Relaxed structures: amorphous Ba36Al35Hf29 oxide

A learned potential made each cell by melting and quenching, and DFT then relaxed it at 0 K.

A cell of the glass, with its volume free (Al14Ba15Hf12O60), relaxed in r2SCAN+rVV10:
101
Lattice="11.679 0 0 0 11.679 0 0 0 11.679" pbc="T T T"
O 3.432 2.209 0.22
O 5.728 5.244 0.169
O 6.783 9.926 0.164
O 10.861 11.386 0.288
O 0.423 6.929 0.472
O 7.809 0.602 1.056
Ba 10.284 8.691 1.087
O 9.167 5.15 1.178
Hf 2.159 7.638 1.183
O 7.374 7.596 1.297
O 3.577 9.142 1.315
O 1.869 0.121 1.424
Hf 10.027 1.26 1.493
Al 3.166 1.344 1.683
O 11.419 2.501 1.965
Al 8.187 6.344 2.119
O 1.048 9.15 2.187
O 4.215 0.041 2.428
O 5.782 2.296 2.374
Al 7.253 1.411 2.49
O 8.645 2.454 2.594
Al 9.032 4.12 2.613
Ba 5.012 4.89 2.587
Ba 6.072 9.491 2.65
Hf 2.63 10.275 2.734
O 2.68 6.712 2.794
O 9.87 0.035 3.177
O 3.072 2.247 3.199
O 7.594 5.051 3.225
O 9.276 7.191 3.275
Ba 1.088 4.782 3.485
O 5.35 7.15 3.673
O 10.212 4.435 3.842
O 6.963 0.591 4.038
Hf 4.793 1.35 4.022
O 3.911 9.277 4.047
Al 3.681 7.351 4.175
Ba 0.636 1.368 4.327
Al 9.943 6.053 4.441
O 1.88 10.821 4.526
O 3.345 5.495 4.898
Hf 8.841 11.595 4.929
O 11.485 6.542 5.077
O 4.966 2.994 5.176
Ba 11.644 9.183 5.207
Ba 7.161 7.491 5.404
O 8.499 9.783 5.35
O 4.343 0.1 5.527
O 1.861 3.295 5.617
Al 3.527 3.886 5.606
O 2.611 7.962 5.59
Ba 7.767 3.547 5.805
O 10.706 0.048 5.869
O 9.117 5.865 6.029
Hf 3.358 10.04 5.952
O 4.972 6.765 6.649
O 8.536 1.114 6.654
Hf 2.959 6.433 6.863
O 10.963 2.775 7.061
Hf 10.828 6.232 7.131
Al 10.264 1.153 7.186
O 1.798 10.289 7.24
O 3.568 4.378 7.302
O 1.101 5.596 7.322
O 4.804 9.65 7.411
Hf 1.094 3.47 7.534
O 10.957 8.1 7.568
Ba 5.538 0.867 7.891
O 6.6 3.819 7.931
O 1.78 1.653 7.958
O 7.216 7.754 7.975
Hf 5.265 7.839 8.272
Ba 8.963 9.548 8.341
Al 4.982 4.262 8.382
O 3.149 7.591 8.445
O 10.882 0.343 8.679
Hf 1.381 11.488 8.736
O 10.444 5.474 8.915
O 5.058 5.792 9.213
O 3.234 0.283 9.403
O 4.458 2.894 9.356
O 1.519 3.767 9.527
Ba 7.964 5.756 9.505
Ba 0.962 7.533 9.648
Hf 2.694 2.201 10.013
O 8.805 11.294 10.205
O 6.098 0.423 10.323
Al 10.253 0.577 10.372
O 5.742 7.856 10.462
O 1.281 10.178 10.451
O 0.924 1.121 10.567
O 8.737 8.091 10.58
Ba 4.287 10.172 10.79
Al 4.812 6.333 10.882
O 9.815 2.048 11.237
Al 7.412 11.423 11.225
Ba 11.242 4.25 11.256
Ba 6.112 2.774 11.369
O 3.209 6.813 11.365
Al 7.221 8.311 11.384
Al 0.918 11.431 11.669

A cell of the glass, with its volume free (Al14Ba14Hf12O59), relaxed in r2SCAN+rVV10:
99
Lattice="11.6154 0 0 0 11.6154 0 0 0 11.6154" pbc="T T T"
O 2.588 4.488 0.072
Al 5.821 7.263 0.203
O 7.76 1.59 0.31
O 5.578 8.989 0.412
O 5.699 3.62 0.576
O 8.557 4.066 0.666
O 9.56 7.234 0.811
O 1.489 1.981 1.01
Ba 4.131 1.384 1.129
Ba 7.811 10.641 1.063
Al 7.217 3.028 1.21
O 6.772 6.421 1.398
O 10.255 1.606 1.673
Ba 3.858 5.203 2.134
O 10.391 9.79 2.157
O 1.255 11.136 2.313
Ba 10.777 4.568 2.436
Ba 3.499 9.562 2.372
Hf 0.316 1.317 2.613
Hf 9.828 7.884 2.675
O 7.093 2.743 2.915
O 1.48 5.379 2.991
O 5.444 11.493 3.036
O 3.83 2.731 3.289
O 0.208 7.873 3.345
O 8.26 8.848 3.464
Hf 0.163 10.012 3.605
O 9.31 6.233 3.668
O 0.141 2.805 3.841
Al 1.466 6.775 4.022
Ba 6.743 6.778 4.022
O 3.224 7.205 4.013
Hf 5.559 2.763 4.153
O 11.215 0.185 4.414
O 2.006 9.737 4.416
O 5.07 9.129 4.632
O 5.499 4.603 4.727
Hf 5.687 11.054 4.905
Ba 2.061 3.789 5.081
Al 8.572 9.243 5.19
Al 4.016 7.949 5.375
O 10.38 9.291 5.397
O 5.978 1.391 5.527
Ba 8.71 1.601 5.497
O 7.597 10.699 5.458
O 1.118 6.203 5.644
O 1.658 1.294 5.89
Al 2.427 10.215 6.007
Al 0.18 0.42 6.114
O 3.862 11.317 6.14
Ba 9.702 5.892 6.185
O 8.065 7.875 6.153
O 3.023 8.729 6.644
O 4.939 7.181 6.716
Al 3.131 1.193 6.788
O 0.846 10.471 6.777
O 3.802 2.832 6.978
O 8.23 3.872 6.974
Al 11.191 9.195 7.027
O 10.488 0.754 7.183
Ba 5.72 4.807 7.268
Al 1.038 6.146 7.4
O 11.428 4.876 7.726
O 0.162 7.681 7.702
Al 4.096 8.184 7.914
O 8.006 1.274 8.142
O 2.394 5.218 8.183
O 10.13 9.759 8.328
O 2.75 1.05 8.482
Al 8.178 3.004 8.49
Ba 7.592 8.443 8.599
Hf 9.409 11.605 8.847
Hf 3.007 3.093 8.868
O 5.036 9.32 8.858
Ba 5.666 0.321 9.041
O 3.093 7.712 9.241
O 6.798 3.499 9.434
O 9.587 3.105 9.565
Hf 11.032 4.608 9.624
O 4.358 4.705 9.592
O 1.217 3.045 9.805
O 7.936 10.651 9.831
O 9.569 5.958 9.964
O 4.301 2.28 10.206
Hf 2.82 5.937 10.193
O 0.793 5.997 10.272
Ba 1.464 0.084 10.516
O 10.362 0.58 10.504
Al 5.431 3.611 10.471
O 6.855 6.794 10.455
Ba 11.361 8.235 10.471
Hf 3.949 9.128 10.691
O 4.029 11.073 10.989
O 2.06 9.211 11.293
Hf 9.647 2.208 11.474
Al 1.289 3.359 11.57
O 11.17 3.735 11.612
Hf 8.308 5.944 11.559
O 4.095 6.935 11.567

A cell of the glass, with its volume free (Al14Ba15Hf11O58), relaxed in r2SCAN+rVV10:
98
Lattice="11.5973 0 0 0 11.5973 0 0 0 11.5973" pbc="T T T"
Al 0.262 4.183 0.089
O 7.158 11.564 0.19
O 4.502 0.923 0.296
O 6.97 8.851 0.538
Ba 0.828 10.295 0.479
Hf 9.133 8.248 0.567
O 11.241 7.93 0.669
O 0.781 2.68 0.837
Ba 3.9 8.473 0.949
Ba 8.79 4.441 0.99
Hf 9.11 11.508 1.136
O 4.467 5.94 1.255
O 11.362 5.136 1.459
O 6.876 2.637 1.637
O 10.944 0.347 1.741
Hf 5.902 0.865 1.716
Al 11.13 6.753 2.008
O 9.333 6.877 2.04
Al 11.547 1.945 2.217
O 8.904 9.669 2.155
O 5.173 10.576 2.231
Hf 6.881 9.682 2.615
O 7.667 0.12 2.688
Ba 2.087 4.659 2.696
O 1.977 9.609 2.727
O 10.092 2.728 2.794
O 6.974 5.039 2.913
O 5.906 7.926 2.943
Hf 5.224 5.992 3.05
O 1.211 2.008 3.437
O 0.623 6.959 3.384
O 5.246 1.59 3.491
Hf 6.445 3.222 3.619
O 4.498 4.201 3.793
O 3.533 7.116 3.881
Ba 3.225 0.11 4.206
Hf 1.918 8.332 4.201
Al 9.825 3.4 4.397
Ba 8.522 7.041 4.422
O 9.878 5.113 4.497
O 6.675 9.632 4.685
O 8.176 2.698 4.813
Hf 5.119 8.375 4.996
Al 1.072 2.446 5.14
O 5.945 6.452 5.091
O 3.425 9.36 5.228
O 2.241 3.78 5.321
Ba 8.418 11.481 5.336
O 11.049 2.937 5.605
Al 4.098 3.819 5.579
O 5.974 3.66 5.664
O 1.507 1.034 6.033
O 0.831 8.491 5.976
O 9.555 9.227 5.989
Ba 0.136 5.72 6.128
Al 7.316 2.834 6.401
O 3.998 5.173 6.765
Al 5.48 6.111 6.771
O 6.696 1.262 6.885
O 3.977 2.61 7.007
O 5.234 7.909 6.98
Hf 11.177 9.786 7.029
O 3.968 11.516 7.112
Al 5.061 1.246 7.475
O 8.291 3.344 7.725
O 10.031 11.52 7.686
Hf 2.297 0.755 7.847
O 6.756 5.823 7.903
O 9.576 5.868 7.913
Ba 8.049 8.122 7.883
O 1.156 10.725 7.887
Al 3.009 4.087 7.973
Ba 3.181 8.995 8.113
O 1.733 5.444 8.346
Ba 10.805 2.629 8.426
O 1.899 2.664 8.539
Al 8.187 4.939 8.49
O 10.539 9.1 8.769
O 5.025 1.216 9.235
O 3.912 4.588 9.494
O 7.682 10.214 9.45
Hf 9.542 10.825 9.51
Ba 11.126 6.622 9.785
O 2.602 0.075 9.928
Al 2.623 5.775 9.886
Ba 7.264 2.1 10.018
O 7.659 4.529 10.134
O 3.147 7.4 10.198
Al 4.293 0.06 10.353
O 10.644 4.107 10.482
O 4.99 10.053 10.455
Ba 5.883 6.2 10.55
O 8.644 7.285 10.553
O 9.519 0.855 10.676
Al 6.674 10.103 10.906
Ba 2.962 2.695 10.978
O 1.705 5.043 11.189
O 9.853 10.057 11.421

A cell of the glass, with its volume free (Al14Ba14Hf12O59), relaxed in r2SCAN+rVV10:
99
Lattice="11.5193 0 0 0 11.5193 0 0 0 11.5193" pbc="T T T"
Hf 10.708 6.152 0.048
Ba 0.535 9.531 0.037
O 1.798 2.415 0.122
O 3.104 8.584 0.196
O 4.667 1.637 0.272
O 1.261 5.972 0.269
Hf 3.249 6.659 0.623
Hf 5.11 9.242 0.666
Hf 2.999 0.893 0.932
O 9.921 7.671 0.988
O 5.209 7.257 1.06
Al 8.344 10.29 1.1
O 7.039 9.153 1.252
Ba 6.682 2.531 1.425
O 10.02 10.356 1.661
O 4.165 10.688 1.755
O 7.76 0.163 2.035
Ba 10.363 1.513 2.141
Ba 1.533 3.959 2.116
O 10.79 5.539 2.299
O 3.103 5.935 2.478
Al 10.349 7.222 2.629
O 1.956 1.002 2.687
O 8.572 3.422 3.233
O 11.443 8.434 3.199
O 4.415 3.618 3.332
Al 10.553 9.922 3.25
Ba 6.611 7.348 3.403
Al 4.265 10.464 3.487
O 6.401 1.641 3.827
O 11.359 3.261 3.88
Al 3.817 5.221 3.891
O 5.861 9.861 3.879
O 9.209 6.859 3.963
O 8.95 9.598 4.044
Hf 7.493 11.147 3.988
O 11.43 11.239 4.006
Hf 9.921 4.749 4.068
O 2.811 9.869 4.286
O 4.14 0.417 4.436
O 9.142 0.935 4.419
Hf 1.989 0.223 4.596
O 4.895 6.238 4.745
Hf 4.654 2.322 4.764
Hf 7.918 2.475 4.952
O 2.508 4.773 4.992
Al 9.166 8.241 5.231
O 11.365 5.338 5.341
Ba 1.46 7.532 5.314
O 2.546 2.13 5.365
Al 10.661 0.282 5.552
Hf 0.941 3.588 5.591
O 8.673 4.296 5.702
O 7.024 0.192 5.858
O 6.029 3.157 6.042
O 11.105 1.917 6.124
O 7.652 8.143 6.078
O 10.572 8.102 6.195
O 0.904 11.255 6.289
Ba 5.189 10.054 6.518
O 9.537 10.915 6.537
O 8.403 2.064 6.973
Ba 4.373 5.517 7.105
Al 8.211 0.303 7.287
O 0.436 3.849 7.538
Hf 7.442 3.84 7.608
Ba 10.323 5.938 7.599
Al 7.056 7.561 7.61
O 2.21 6.566 7.704
O 7.417 5.844 7.845
O 5.337 7.766 7.766
O 3.375 11.258 7.814
Al 1.627 11.31 7.945
Hf 10.698 2.292 8.057
Ba 10.282 9.37 8.381
O 7.04 11.093 8.426
O 0.923 1.263 8.734
O 9.188 3.706 8.73
O 9.529 0.688 8.768
O 1.063 9.923 8.856
O 6.134 3.577 9.005
Ba 3.142 8.52 9.036
O 7.729 8.346 9.074
Ba 4.951 1.145 9.326
Ba 1.822 4.684 9.532
Al 7.17 9.892 9.689
O 10.97 6.992 9.862
O 11.131 2.904 10.166
Ba 6.56 6.034 10.43
O 5.543 9.825 10.37
Al 9.366 0.57 10.491
Al 0.815 1.369 10.545
Al 9.455 3.41 10.457
O 3.942 5.809 10.527
O 8.4 10.612 10.839
O 2.124 11.515 10.979
O 10.972 0.399 11.163
O 8.656 2.029 11.19
O 9.156 4.89 11.295

A cell of the glass, with its volume free (Al14Ba14Hf11O57), relaxed in r2SCAN+rVV10:
96
Lattice="11.6494 0 0 0 11.6494 0 0 0 11.6494" pbc="T T T"
O 0.589 11.088 0.21
O 6.681 9.778 0.276
Ba 9.515 2.573 0.414
Hf 4.556 9.932 0.418
Al 10.508 10.803 0.607
O 6.398 3.99 0.884
O 1.524 7.612 1.03
O 4.897 8.038 1.115
O 10.797 9.195 1.198
O 7.66 6.78 1.305
Hf 1.204 9.53 1.446
O 2.97 10.423 1.445
Hf 7.461 11.377 1.43
Ba 3.992 5.711 1.484
O 9.524 0.203 1.577
O 1.503 4.89 1.583
Hf 6.751 8.418 1.925
Al 0.725 6.412 2.033
O 6.849 1.485 2.206
Ba 4.078 0.987 2.292
O 10.688 6.07 2.291
O 11.011 3.05 2.42
Al 6.685 3.24 2.459
O 8.141 9.787 2.524
O 5.519 10.42 2.503
Al 1.012 3.596 2.7
O 2.498 2.801 3.089
O 8.201 3.874 3.095
O 0.969 9.789 3.388
O 5.263 3.593 3.466
Hf 9.983 4.642 3.584
Ba 10.054 8.447 3.635
O 1.218 7.101 3.734
O 6.172 8.088 3.81
Ba 10.106 0.983 4.032
Al 5.179 9.56 4.092
O 0.512 4.475 4.177
Al 1.871 8.671 4.399
O 3.591 8.861 4.425
Hf 3.679 3.296 4.717
O 3.044 5.322 4.749
Al 1.378 5.805 4.933
O 9.643 6.13 4.934
O 0.478 1.756 5.075
O 3.979 1.3 5.191
O 9.988 3.366 5.243
Ba 5.14 6.518 5.541
O 5.777 10.391 5.51
O 10.61 10.239 5.735
Ba 7.514 3.613 6.044
O 1.263 8.696 6.049
Hf 0.206 3.379 6.098
O 6.914 1.259 6.233
Ba 1.639 11.611 6.177
O 4.884 3.897 6.278
O 0.377 5.624 6.401
Hf 5.206 0.354 6.578
O 2.29 3.235 6.618
Al 10.299 6.207 6.586
Ba 8.307 10.806 6.654
Al 11.394 9.172 6.887
O 10.383 7.809 7.274
Al 3.822 3.301 7.535
O 3.623 10.686 7.54
O 9.249 5.278 7.62
O 11.267 0.431 7.966
O 11.21 3.179 7.98
O 4.836 6.909 8.014
O 4.275 1.724 8.156
Ba 2.707 8.334 8.197
O 6.609 4.666 8.46
Al 10.409 1.788 8.649
O 0.392 9.636 8.573
O 5.929 11.449 8.561
O 8.754 1.24 8.807
O 3.771 4.339 8.949
O 8.361 9.916 8.947
Al 8.207 5.242 8.962
Al 5.111 5.485 8.993
Ba 6.269 8.685 9.332
Hf 4.025 11.535 9.355
O 2.123 0.614 9.586
Ba 1.531 3.161 9.741
Hf 0.341 11.398 9.715
Al 8.563 11.415 9.826
Ba 6.403 2.237 9.875
O 7.971 6.732 9.902
Ba 10.064 8.213 9.952
O 3.875 9.611 10.192
O 11.179 1.679 10.266
O 8.414 4.272 10.463
O 10.078 10.812 10.563
O 5.372 5.898 10.71
O 7.775 0.492 11.219
O 4.726 0.259 11.317
Hf 7.165 5.561 11.501

A cell of the glass, with its volume free (Al14Ba15Hf12O60), relaxed in r2SCAN+rVV10:
101
Lattice="11.6342 0 0 0 11.6342 0 0 0 11.6342" pbc="T T T"
O 9.261 1.068 0.283
O 4.433 7.17 0.254
O 0.151 8.798 0.275
Hf 1.211 1.94 0.407
Hf 11.038 6.979 0.43
O 4.549 1.292 0.559
O 7.124 8.316 0.64
O 4.899 10.103 0.631
Ba 6.888 0.296 0.662
O 9.162 6.674 0.736
Ba 9.372 3.603 0.756
O 2.234 0.078 0.943
O 2.214 3.485 0.948
Al 5.428 8.459 0.9
O 11.606 5.166 1.018
Ba 2.465 8.695 1.448
Ba 10.813 10.872 1.353
Al 7.939 7.302 1.852
O 0.142 1.792 2.134
Ba 4.369 3.304 2.313
O 7.352 2.982 2.5
O 0.388 7.225 2.525
O 5.083 8.317 2.622
Al 2.313 0.018 2.694
O 7.24 5.962 2.808
O 9.677 4.493 3.133
Hf 11.518 5.169 3.103
O 8.58 8.35 3.087
O 3.612 10.611 3.099
O 6.714 10.694 3.129
Al 7.884 4.411 3.358
Al 5.154 9.895 3.379
O 0.855 10.843 3.425
O 2.626 1.535 3.495
O 9.451 11.086 3.505
Al 0.993 2.163 3.66
Al 8.177 9.875 3.778
O 0.998 3.86 4.059
Al 0.36 7.752 4.235
Ba 7.456 1.285 4.46
Ba 4.967 6.686 4.491
O 5.067 3.892 4.789
O 11.237 6.245 4.774
O 10.888 8.934 4.95
Hf 10.917 11.232 4.876
O 0.339 1.29 5.045
O 1.925 8.079 4.952
O 7.828 4.284 5.122
O 5.051 9.56 5.106
Ba 8.697 6.836 5.419
O 7.967 9.785 5.524
Ba 2.786 10.968 5.624
O 9.484 0.757 5.862
Al 6.347 3.873 5.974
Ba 10.72 3.228 6.456
O 6.433 7.602 6.568
O 3.503 6.568 6.712
Al 2.192 7.729 6.666
Al 10.936 8.756 6.701
Hf 6.288 9.642 6.655
O 6.731 2.342 6.803
Ba 3.322 3.855 6.757
O 11.06 10.482 6.9
O 5.904 5.037 7.224
O 5.052 11.318 7.23
O 0.486 7.507 7.349
O 2.671 9.137 7.58
Hf 9.355 11.55 7.683
O 9.718 8.083 7.778
O 9.86 5.268 7.867
O 1.26 3.266 8.018
Hf 5.129 6.781 8.016
O 7.439 10.881 7.981
O 2.381 0.099 8.082
O 11.028 1.183 8.21
Al 10.72 6.677 8.334
Hf 6.261 1.11 8.372
O 4.633 2.412 8.487
O 5.331 8.879 8.491
O 8.596 1.521 8.726
Hf 3.864 10.375 8.74
Hf 1.283 1.485 8.877
Ba 7.674 4.254 8.956
O 3.742 6.014 9.353
Ba 0.582 9.62 9.524
O 9.749 10.779 9.628
O 6.319 6.406 9.708
Ba 7.862 8.66 9.786
O 4.896 0.111 9.935
O 11.206 6.735 10.037
Hf 10.135 1.12 10.169
O 6.59 2.1 10.201
Ba 1.599 4.778 10.31
O 2.533 2.113 10.355
Hf 4.603 2.456 10.504
O 2.922 10.123 10.496
O 0.41 0.4 10.579
Al 4.88 5.963 10.715
O 11.336 2.782 10.785
O 4.896 4.287 11.25
Al 3.826 11.329 11.542
